Relaxed structures: amorphous Al51Ba39Hf10 oxynitride with 28% N

A learned potential made each cell by melting and quenching, and DFT then relaxed it at 0 K.

A cell of the glass, with its volume free (Al24Ba18Hf5N16O40), relaxed in r2SCAN+rVV10:
103
Lattice="11.9352 0 0 0 11.9352 0 0 0 11.9352" pbc="T T T"
Al 0.081 6.28 0.13
Hf 2.829 7.241 0.051
Ba 1.473 3.119 0.343
O 4.906 6.605 0.337
Ba 9.06 3.571 0.548
N 7.89 7.486 0.564
O 6.052 10.162 0.691
N 2.997 9.14 0.935
O 4.471 1.872 0.956
O 1.679 5.698 0.973
N 10.644 6.103 1.285
Ba 6.952 0.538 1.429
Al 1.179 8.884 1.469
O 11.879 10.105 1.592
Al 4.562 9.778 1.705
Hf 7.395 8.992 1.774
O 8.971 10.335 1.767
Al 9.071 6.725 1.933
Al 5.025 6.678 2.137
O 11.071 3.353 2.197
O 6.259 5.502 2.521
Ba 1.96 0.246 2.572
Al 10.538 10.668 2.641
N 5.463 8.418 2.678
O 4.387 11.24 2.677
Al 10.948 5.014 2.782
Al 1.799 6.022 2.752
O 2.102 2.821 2.941
O 3.561 5.956 2.861
O 1.35 7.792 2.949
Ba 4.664 3.178 3.034
N 10.951 0.451 3.104
O 8.437 7.916 3.181
Al 10.586 2.162 3.372
N 9.289 5.497 3.549
O 8.921 2.446 3.84
N 0.58 5.222 3.845
N 6.77 0.418 3.964
Hf 7.313 6.009 4.105
Al 1.155 3.499 4.24
O 1.851 10.241 4.185
Al 5.112 11.739 4.226
Al 2.061 8.52 4.414
N 10.654 10.018 4.441
Al 5.214 8.525 4.543
Ba 10.714 7.424 4.801
Al 7.982 1.363 4.875
O 11.643 2.582 4.89
Al 10.69 11.898 4.869
O 3.577 8.034 4.989
O 4.007 0.956 5.077
O 6.506 4.473 5.113
O 5.221 10.207 5.143
Al 0.389 10.171 5.206
N 6.478 7.429 5.299
Ba 7.838 10.101 5.319
O 9.234 0.377 5.719
O 2.12 3.13 5.732
Ba 4.057 5.694 5.784
O 0.919 8.555 5.828
Ba 9.598 3.912 6.061
N 0.219 11.78 6.09
Al 3.497 2.1 6.347
O 7.5 2.205 6.367
Al 6.416 3.523 6.57
Ba 3.16 10.666 6.667
Hf 0.676 1.726 6.759
O 4.727 3.225 6.902
N 2.509 1.261 7.655
Ba 7.218 7.494 7.848
O 7.073 4.416 7.92
O 4.649 6.644 7.948
Ba 10.252 10.752 7.933
O 7.784 10.003 8.004
N 11.371 2.308 8.285
N 9.866 5.525 8.302
Ba 0.509 7.076 8.647
O 3.783 9.452 8.76
Ba 8.079 1.438 8.91
Al 4.274 7.841 9.14
Al 8.262 4.906 9.158
O 11.676 9.216 9.208
Al 2.653 1.297 9.472
Hf 10.823 4.012 9.491
Ba 4.884 4.562 9.465
Ba 5.925 10.609 9.894
Al 11.421 1.305 10.003
N 8.959 3.498 10.028
O 10.195 0.057 10.11
O 2.98 7.063 10.058
O 5.751 8.047 10.137
O 3.798 0.172 10.309
O 1.15 0.797 10.27
O 3.413 2.675 10.344
O 7.136 5.746 10.264
Ba 1.885 10.214 10.391
O 0.086 5.297 10.603
O 6.284 1.383 10.739
O 11.246 2.66 11.118
Al 4.593 1.541 11.187
Al 6.512 6.983 11.345
Ba 10.327 9.419 11.376
N 0.804 7.943 11.845

A cell of the glass, with its volume free (Al23Ba18Hf4N15O38), relaxed in r2SCAN+rVV10:
98
Lattice="11.9238 0 0 0 11.9238 0 0 0 11.9238" pbc="T T T"
Ba 8.674 7.125 0.08
Al 6.528 4.788 0.429
Al 1.744 1.763 0.606
O 8.27 4.643 0.855
Al 11.064 0.004 0.982
O 1.13 3.538 0.95
O 0.367 8.151 1.344
Al 11 9.345 1.292
N 5.589 6.017 1.353
O 6.617 0.299 1.54
N 9.65 0.974 1.618
Ba 4.84 2.171 1.913
Ba 2.026 10.332 1.905
O 9.633 8.562 2.035
O 11.569 10.736 2.249
Al 8.112 0.399 2.507
N 2.167 1.542 2.472
Al 8.432 4.312 2.552
Al 1.061 3.049 2.681
O 6.956 8.258 2.678
O 7.011 3.307 2.898
Al 6.423 6.592 2.888
N 10.116 3.896 3.02
Ba 5.419 10.209 2.951
Al 10.128 2.049 3.052
Al 8.42 9.065 3.232
Ba 3.272 5.945 3.304
O 8.095 5.848 3.407
N 8.068 10.813 3.539
Ba 11.006 6.806 3.586
O 0.874 4.54 3.692
O 3.175 8.539 3.791
O 8.662 1.568 4.003
N 11.799 1.98 3.984
Al 1.571 0.93 4.13
Al 7.156 2.47 4.428
Al 11.327 3.779 4.447
N 1.611 11.038 4.525
N 5.719 6.189 4.565
O 9.237 8.454 4.689
Ba 10.691 11.166 4.675
O 6.255 1.045 4.878
Al 7.402 5.553 5.038
Al 7.258 11.451 5.105
Hf 2.169 9.306 5.309
N 3.439 4.454 5.377
O 5.903 10.338 5.354
O 2.529 1.563 5.459
O 6.864 3.856 5.538
Al 5.124 4.86 5.75
O 0.536 8.183 5.678
O 10.865 4.612 5.915
Al 2.64 3.093 6.145
O 8.51 11.771 6.306
N 8.169 6.221 6.526
Ba 5.487 8.134 6.623
Hf 9.011 8.092 6.615
Ba 4.242 11.919 6.618
O 10.495 9.793 6.992
Al 9.817 5.419 7.083
N 3.026 9.255 7.208
Ba 1.574 5.735 7.318
Al 11.712 8.521 7.262
O 5.399 5.465 7.367
N 10.627 7.02 7.571
Al 9.04 10.734 7.613
O 2.048 3.364 7.731
N 7.831 9.364 7.65
Ba 8.458 2.043 7.826
O 9.039 4.521 8.358
Hf 7.09 5.36 8.422
O 6.479 3.4 8.811
O 4.664 0.774 8.886
O 9.511 11.748 8.927
O 6.679 7.255 9.037
N 0.374 8.566 9.021
Hf 2.4 8.642 9.081
Al 7.636 8.716 9.337
Al 10.771 7.457 9.43
O 2.836 6.769 9.521
Ba 3.903 3.008 9.575
Ba 11.876 11.296 9.751
O 9.274 8.273 9.86
Al 7.084 3.299 10.449
O 8.42 2.226 10.488
O 7.043 5.172 10.598
O 11.003 6.242 10.683
O 3.077 9.506 10.725
O 6.774 9.473 10.675
Ba 4.697 11.502 10.872
Ba 5.045 7.48 10.998
Ba 8.269 11.647 11.234
O 3.278 1.599 11.7
Ba 10.421 3.251 11.73
Ba 1.211 6.293 11.729
O 5.893 3.234 11.751
N 0.319 0.86 11.856
O 10.538 10.439 11.892

A cell of the glass, with its volume free (Al23Ba18Hf5N15O40), relaxed in r2SCAN+rVV10:
101
Lattice="11.8655 0 0 0 11.8655 0 0 0 11.8655" pbc="T T T"
O 11.633 10.337 0.399
Ba 9.085 10.989 0.437
O 9.386 1.958 0.516
O 6.008 8.18 0.599
O 0.272 1.434 0.694
O 1.382 7.843 1.125
Al 5.94 9.916 1.065
O 3.441 3.837 1.218
Al 0.315 11.714 1.444
Ba 5.32 5.678 1.5
Al 3.228 11.271 1.474
Ba 6.693 1.477 1.609
Al 10.684 1.951 1.738
Al 0.553 9.287 1.662
O 7.45 4.435 1.816
Ba 1.406 5.183 1.904
O 4.39 9.988 1.901
O 3.658 1.051 2.064
O 7.123 10.701 2.087
N 1.644 10.736 2.263
O 11.174 3.492 2.423
Al 3.819 2.745 2.532
N 10.846 0.357 2.732
N 11.094 9.048 2.872
N 5.396 3.356 3.282
O 8.277 7.613 3.446
Al 10.545 10.66 3.525
Hf 7.371 3.878 3.721
O 8.106 2.089 3.812
O 2.772 3.265 3.903
O 9.282 4.909 3.946
Al 9.81 8.36 3.909
Al 10.882 4.244 3.994
O 3.718 5.936 3.999
Ba 2.532 8.566 4.023
Ba 6.621 9.477 4.201
O 0.097 5.621 4.301
Ba 1.615 0.97 4.405
Al 4.269 4.265 4.419
Al 8.519 6.33 4.67
N 9.478 10.109 4.878
O 11.196 3.12 5.321
N 7.09 5.385 5.283
N 9.877 7.377 5.525
Ba 9.525 1.057 5.562
Al 11.522 6.614 5.782
O 2.772 10.789 5.841
O 1.099 7.669 5.957
Ba 1.976 4.887 6.08
N 4.518 4.002 6.245
Al 9.26 8.97 6.316
O 5.519 10.373 6.456
O 0.159 0.65 6.608
Al 5.912 5.071 6.558
O 7.595 8.535 6.627
O 2.811 1.666 6.936
Al 10.956 3.602 7.004
Ba 0.549 10.066 7.115
Hf 4.124 11.682 7.091
N 11.302 5.399 7.207
Al 4.109 2.775 7.566
Al 6.599 9.598 7.589
Al 1.219 1.472 7.716
O 9.581 2.835 7.758
Ba 3.418 8.103 7.86
O 10.04 9.263 7.887
O 0.509 3.084 8.117
O 6.122 5.755 8.104
Ba 8.817 6.284 8.113
O 7.674 10.817 8.226
N 5.245 1.382 8.313
N 2.01 6.22 8.825
N 3.739 10.736 8.755
Ba 7.865 1.474 8.899
O 5.903 8.624 8.904
Al 9.096 10.215 9.037
Hf 0.376 5.113 9.12
O 1.327 0.53 9.227
N 3.788 3.574 9.207
O 1.494 9.417 9.583
Al 5.245 2.679 9.782
Al 5.962 5.426 9.811
Al 2.231 10.982 9.84
O 9.758 11.607 9.802
Al 3.019 5.076 9.895
O 6.613 3.77 10.089
O 10.691 5.83 10.14
Ba 11.062 1.737 10.196
O 8.775 9 10.326
Hf 4.921 11.615 10.289
O 7.241 6.434 10.544
O 4.434 5.959 10.615
Ba 11.416 8.272 10.579
Hf 6.87 8.46 10.621
O 1.508 4.457 10.787
O 5.28 1.564 11.135
N 6.312 10.499 11.209
Ba 2.553 2.186 11.432
N 3.197 11.27 11.421
Ba 3.306 8.369 11.496
Ba 8.902 4.622 11.81

A cell of the glass, with its volume free (Al23Ba17Hf5N15O39), relaxed in r2SCAN+rVV10:
99
Lattice="11.586 0 0 0 11.586 0 0 0 11.586" pbc="T T T"
Ba 1.475 4.077 0.14
Hf 9.876 6.076 0.112
Ba 2.512 8.767 0.111
O 5.355 1.095 0.242
O 7.563 10.78 0.195
Hf 9.716 2.817 0.425
O 6.059 4.488 0.879
Ba 9.948 9.786 0.916
Hf 1.018 0.815 1.072
O 2.876 11.415 1.055
Al 6.341 0.003 1.236
O 10.749 4.508 1.215
Al 5.043 5.903 1.183
O 3.498 5.318 1.891
O 5.302 10.309 1.899
O 9.453 7.065 2.016
Ba 4.536 2.829 2.242
O 11.309 11.555 2.222
O 9.214 2.447 2.258
O 5.995 6.848 2.324
N 1.587 2.174 2.538
Al 3.64 10.606 2.475
Ba 7.747 4.885 2.724
O 0.582 7.112 2.732
N 6.829 0.847 2.772
N 2.832 9.073 2.895
Ba 1.363 4.803 3.204
Ba 7.104 8.844 3.234
Al 8.348 1.496 3.436
Al 10.53 7.445 3.36
Al 1.271 8.564 3.513
N 11.003 9.284 3.678
N 3.626 0.302 3.816
Al 10.959 11.124 3.868
O 5.734 4.225 4.101
O 9.449 0.359 4.238
Al 2.113 1.367 4.152
Ba 4.307 6.575 4.161
Hf 5.632 0.309 4.349
O 8.084 2.777 4.701
O 0.68 0.237 4.997
Ba 10.642 2.844 4.967
N 10.296 7.081 5.205
N 6.309 10.288 5.298
Al 6.481 3.249 5.359
O 1.356 8.406 5.358
Al 11.158 8.725 5.468
O 0.879 4.928 5.635
N 2.516 2.295 5.719
O 6.081 7.505 5.692
Ba 3.017 10.353 5.72
N 5.68 1.674 5.816
Al 11.188 5.924 6.348
O 3.632 5.442 6.448
O 10.767 10.068 6.531
Al 6.349 8.991 6.588
Al 4.112 1.857 6.716
Ba 8.204 0.002 6.78
Al 11.584 0.064 6.844
Hf 2.242 3.993 6.798
O 6.514 4.286 6.818
O 10.435 1.371 6.931
O 10.064 4.698 6.897
Ba 8.015 6.293 6.858
Al 4.964 4.762 7.451
Ba 3.078 7.681 7.493
O 3.83 0.378 7.734
O 7.789 8.814 7.662
O 0.347 6.772 7.761
O 5.057 9.394 7.762
N 4.057 3.235 7.936
N 0.832 11.506 8.485
Ba 10.389 3.098 8.741
O 5.153 5.987 8.725
Al 5.016 10.915 8.687
N 1.428 4.098 8.758
Ba 10.25 8.753 8.789
Al 2.536 0.204 9.105
Al 0.97 5.864 9.147
O 6.678 11.467 9.141
Al 2.998 3.143 9.417
O 2.465 6.685 9.701
O 9.626 11.177 9.768
N 3.793 10.621 10.024
Al 11.355 0.14 10.064
Al 4.034 5.938 10.088
Ba 6.575 8.492 10.23
Al 8.01 0.15 10.336
Ba 6.321 3.307 10.306
N 2.7 1.609 10.372
O 11.485 6.106 10.529
O 3.77 4.286 10.555
O 8.348 1.814 10.806
O 9.011 7.686 10.821
O 8.894 4.503 10.969
Al 3.839 0.426 11.242
N 11.292 1.745 11.227
O 4.711 6.928 11.348
O 0.44 10.592 11.262

A cell of the glass, with its volume free (Al23Ba18Hf4N15O38), relaxed in r2SCAN+rVV10:
98
Lattice="11.7162 0 0 0 11.7162 0 0 0 11.7162" pbc="T T T"
O 10.648 5.548 0.006
Al 11.588 10.335 0.057
Ba 5.273 5.859 0.151
O 7.877 0.966 0.344
O 1.573 9.964 0.308
Ba 1.276 4.79 0.418
Ba 9.105 8.006 0.548
O 2.733 6.968 1.04
N 1.356 2.232 1.052
Ba 4.178 1.844 1.29
O 5.943 3.719 1.26
O 3.867 10.992 1.413
Ba 8.374 3.791 1.463
O 10.711 10.1 1.54
O 7.918 6.229 1.929
O 10.356 1.942 2.273
Ba 8.811 11.532 2.328
O 7.492 9.045 2.408
O 5.204 7.058 2.459
O 3.218 4.867 2.683
Al 3.366 6.687 2.654
Hf 0.51 2.044 2.842
Al 6.972 7.412 2.778
Ba 1.527 9.694 2.92
Ba 4.969 9.638 3.132
Ba 5.769 4.687 3.639
N 2.813 1.994 3.746
Al 2.625 3.774 3.933
O 8.04 3.647 4.024
O 0.705 3.77 4.008
N 2.762 7.658 4.061
O 0.421 0.507 4.335
Ba 9.672 5.854 4.25
O 7.22 6.901 4.421
O 3.145 10.888 4.696
Al 2.305 0.667 4.85
Al 2.333 6.578 5.463
O 6.057 9.43 5.538
N 2.88 4.618 5.582
Al 7.912 3.495 5.749
Al 0.914 4.412 5.745
N 0.39 6.16 5.706
Ba 10.14 9.794 5.941
Ba 6.04 0.315 6.053
O 5.18 6.365 6.087
Hf 11.533 1.414 6.234
O 6.057 3.593 6.218
Hf 6.686 7.653 6.196
O 8.805 7.772 6.343
Al 4.607 4.769 6.476
O 1.749 0.909 6.561
N 8.886 2.13 6.594
N 8.935 4.825 6.551
Ba 3.665 9.347 6.679
N 0.089 3.33 7.01
N 2.531 7.132 7.251
Al 9.933 3.568 7.41
Al 9.013 6.39 7.432
O 8.039 10.966 7.427
N 10.75 0.246 7.567
Hf 0.511 6.868 7.603
N 11.604 8.869 7.744
Al 8.987 0.748 7.808
O 4.504 0.058 7.914
O 7.302 6.508 8.029
O 4.295 4.617 8.206
O 5.991 8.829 8.214
Ba 3.205 2.266 8.351
Al 3.12 5.953 8.539
Al 7.348 9.907 8.655
Ba 1.108 10.944 8.698
N 10.248 6.689 8.796
Ba 6.956 3.845 8.856
Al 0.355 3.857 8.894
N 1.41 5.367 9.104
Al 10.37 8.515 9.075
N 10.215 3.842 9.226
O 8.243 1.351 9.316
O 8.57 8.776 9.314
Al 7.575 7.216 9.601
Al 4.861 11.433 9.607
O 4.028 6.963 9.698
Al 5.024 8.446 9.746
O 1.073 2.535 9.862
O 6.619 10.876 9.905
Al 9.92 5.428 10.122
O 5.443 1.361 10.243
N 3.951 9.87 10.162
Al 7.093 0.756 10.53
O 8.15 5.761 10.46
O 11.029 9.162 10.584
O 2.838 0.539 10.73
Ba 1.779 7.833 10.683
O 6.402 7.868 10.709
O 0.059 0.172 10.979
Ba 10.117 1.976 11.065
Al 1.371 1.387 11.186
Al 3.142 10.683 11.599

A cell of the glass, with its volume free (Al23Ba18Hf4N15O38), relaxed in r2SCAN+rVV10:
98
Lattice="11.6072 0 0 0 11.6072 0 0 0 11.6072" pbc="T T T"
Ba 6.59 3.033 0.001
Ba 10.248 4.73 0.213
Ba 1.109 7.6 0.228
Ba 6.514 10.672 0.36
Al 9.321 8.539 0.71
O 10.389 7.162 0.825
N 0.685 11.504 0.764
N 3.655 0.7 0.948
N 4.033 4.187 0.91
Al 2.154 4.204 1.192
O 7.653 7.994 1.177
Al 7.575 6.207 1.313
Al 1.893 1.073 1.633
Ba 9.758 1.19 1.742
O 3.557 6.991 1.814
N 1.267 2.777 1.975
O 9.841 9.719 1.964
Al 4.438 5.447 2.105
O 6.082 5.929 2.132
O 7.858 2.894 2.247
O 8.79 5.561 2.396
O 1.349 5.426 2.472
Al 3.827 11.327 2.503
Hf 0.481 10.367 2.553
N 1.18 8.499 2.822
Al 2.315 7.095 3.087
N 2.149 11.533 3.201
Al 0.621 3.896 3.29
Al 8.668 4.056 3.296
N 5.177 10.553 3.352
Ba 10.585 7.01 3.501
O 3.975 4.609 3.591
Ba 6.201 8.037 3.614
Al 9.371 10.201 3.647
Ba 5.684 2.727 3.728
N 10.445 3.602 3.708
O 8.004 11.317 3.717
N 10.892 11.127 4.068
O 9.011 8.735 4.542
Al 6.437 11.087 4.573
O 7.607 4.268 4.707
N 2.917 6.94 4.829
Al 2.904 5.123 4.855
Ba 0.855 1.203 5.053
N 1.157 4.124 5.187
Ba 2.528 9.494 5.198
Al 10.773 4.069 5.461
O 6.207 0.915 5.63
O 9.832 5.54 5.802
O 6.859 9.78 5.778
Al 8.032 5.38 6.016
O 7.368 7.047 5.992
Al 8.229 8.638 6.133
Ba 8.791 0.833 6.203
O 3.678 4.336 6.294
O 10.283 3.029 6.836
Al 2.117 3.708 6.803
Ba 4.928 6.46 7.028
O 0.852 9.025 7.266
O 2.406 2.07 7.352
Ba 11.356 6.737 7.467
O 0.39 0.317 7.558
N 7.47 4.697 7.64
O 2.992 10.741 7.618
Ba 5.451 2.701 7.738
N 9.294 8.875 7.652
Ba 5.567 10.612 7.962
Al 2.081 0.515 8.071
O 1.454 4.644 8.106
Hf 10.979 10.285 8.133
Hf 9.053 3.661 8.347
O 4.137 8.351 8.408
O 7.751 2.027 8.613
Hf 2.319 9.053 8.74
N 9.33 11.335 8.865
O 10.054 5.176 9.206
Ba 8.029 6.771 9.326
O 1.65 7.202 9.287
Al 8.55 9.703 9.261
Al 2.14 5.554 9.427
Ba 0.542 2.644 9.644
O 3.951 5.469 9.551
O 6.866 9.23 9.623
O 0.563 10.027 9.708
Al 8.718 1.124 9.839
O 2.291 0.594 9.888
O 5.301 0.279 10.095
O 4.104 2.681 10.088
O 9.703 2.604 10.156
Al 3.903 1.038 10.75
O 9.33 9.033 10.671
O 2.786 9.526 10.739
Al 3.635 4.194 10.784
Ba 4.77 7.708 10.901
Al 1.565 10.869 10.936
N 1.752 4.669 11.006
O 8.06 0.832 11.435
O 7.664 5.375 11.389
